Relaxed surfaces of Mo4N2H (I-4m2)

Miller indices refer to the conventional cell with roughly a = 4.2 Å, c = 8.2 Å. A slab's termination, or an adsorbate's site, needn't be the most stable one. Unless it was free, the lattice is the bulk crystal's, which may come from another functional.

A (001) slab (4 H, 16 Mo and 8 N atoms), relaxed in r2SCAN with the first 14 atoms held:
28
Lattice="4.2187 0 0 0 4.2187 0 0 0 29.1629" pbc="T T F"
Mo 0 2.109 11.432
N 0 0 11.491
H 2.109 2.109 11.491
Mo 2.109 0 11.55
Mo 2.109 2.109 13.534
Mo 0 0 13.589
N 0 2.109 13.562
H 0 0 15.633
Mo 2.109 0 15.573
N 2.109 2.109 15.633
Mo 0 2.109 15.692
Mo 0 0 17.676
N 2.109 0 17.704
Mo 2.109 2.109 17.731
H 0 0 7.191
N 2.109 2.109 7.192
Mo 2.109 0 7.465
Mo 0 2.109 7.461
Mo 0 0 9.296
Mo 2.109 2.109 9.357
N 2.109 0 9.464
N 0 0 19.75
Mo 0 2.109 19.848
H 2.109 2.109 19.796
Mo 2.109 0 19.963
Mo 0 0 21.751
Mo 2.109 2.109 21.783
N 0 2.109 22.043

A (100) slab (5 H, 20 Mo and 10 N atoms), relaxed in r2SCAN with the first 7 atoms held:
35
Lattice="4.2187 0 0 0 8.2834 0 0 0 23.0174" pbc="T T F"
N 0 0 11.509
Mo 0 2.099 11.509
N 2.109 2.071 11.509
H 0 4.142 11.509
Mo 2.109 4.201 11.509
Mo 0 6.185 11.509
Mo 2.109 8.224 11.509
H 0 4.491 6.457
N 2.109 2.126 7.129
N 0 8.103 7.125
Mo 2.109 0.026 7.405
Mo 0 1.951 7.436
Mo 2.109 4.19 7.43
Mo 0 6.074 7.42
Mo 2.109 2.084 9.335
H 2.109 0.086 9.416
Mo 0 3.895 9.399
N 2.109 4.24 9.402
N 0 6.075 9.395
Mo 2.109 6.349 9.418
Mo 0 8.228 9.359
H 2.109 0.086 13.602
Mo 0 3.895 13.618
N 2.109 4.24 13.615
N 0 6.075 13.622
Mo 2.109 6.349 13.599
Mo 2.109 2.084 13.682
Mo 0 8.228 13.658
Mo 2.109 0.026 15.613
Mo 0 1.951 15.582
Mo 2.109 4.19 15.587
Mo 0 6.074 15.598
N 2.109 2.126 15.888
N 0 8.103 15.892
H 0 4.491 16.56
